Relaxed structures: P42/mnm GeO2(100) on F-43m GaN(100)

3 cells of GeO2(100) on 4 of GaN(100), with [010] along [001]; the film is strained by +4.3% and +2.2% in the plane and −3.1% along its normal. The learned potential PET-MAD placed the film on the substrate, for up to three pairs of terminations. DFT then relaxed up to 6 Å on each side of the interface, with the rest of the substrate held and the rest of the film rigid, and the same atoms of each slab alone.

The strained slab of P42/mnm GeO2(100) alone (24 Ge and 48 O atoms), relaxed in r2SCAN+rVV10:
72
Lattice="3.1795 3.1795 0 -6.359 6.359 0 0 0 30.24" pbc="T T F"
O 0.886 4.307 6.69
O -1.235 6.425 6.69
O -3.354 8.546 6.69
Ge 2.291 3.592 7.647
Ge 0.172 5.711 7.647
Ge -1.948 7.831 7.647
O -1.181 2.234 8.444
O -3.301 4.353 8.444
O -5.421 6.473 8.444
O 1.395 2.694 8.955
O -0.724 4.813 8.954
O -2.845 6.933 8.954
Ge -0.291 3.125 9.795
Ge -2.411 5.245 9.794
Ge -4.532 7.365 9.794
O 0.174 1.473 10.647
O -1.945 3.594 10.649
O -4.064 5.712 10.648
O 0.705 4.123 11.06
O -1.414 6.243 11.06
O -3.533 8.364 11.059
Ge 2.36 3.657 11.922
Ge 0.24 5.777 11.922
Ge -1.88 7.896 11.922
O -1.284 2.136 12.781
O -3.403 4.256 12.781
O -5.523 6.376 12.781
O 1.366 2.667 13.196
O -0.754 4.787 13.196
O -2.873 6.906 13.196
Ge -0.29 3.126 14.054
Ge -2.409 5.245 14.054
Ge -4.529 7.365 14.054
O 0.174 1.467 14.913
O -1.946 3.587 14.913
O -4.066 5.706 14.913
O 0.703 4.117 15.328
O -1.417 6.237 15.328
O -3.537 8.357 15.328
Ge 2.36 3.657 16.186
Ge 0.24 5.777 16.186
Ge -1.88 7.896 16.186
O -1.284 2.136 17.046
O -3.403 4.256 17.046
O -5.523 6.376 17.046
O 1.366 2.667 17.46
O -0.754 4.787 17.46
O -2.873 6.906 17.46
Ge -0.29 3.126 18.319
Ge -2.409 5.245 18.319
Ge -4.529 7.365 18.319
O 0.176 1.473 19.181
O -1.943 3.593 19.181
O -4.063 5.713 19.181
O 0.704 4.122 19.592
O -1.415 6.242 19.592
O -3.535 8.362 19.592
Ge 2.358 3.655 20.446
Ge 0.238 5.775 20.446
Ge -1.881 7.894 20.446
O -1.254 2.163 21.285
O -3.373 4.282 21.285
O -5.493 6.402 21.285
O 1.468 2.764 21.797
O -0.651 4.884 21.797
O -2.771 7.003 21.797
Ge -0.356 3.059 22.593
Ge -2.475 5.179 22.593
Ge -4.595 7.299 22.593
O 0.358 1.654 23.55
O -1.761 3.773 23.55
O -3.881 5.893 23.55
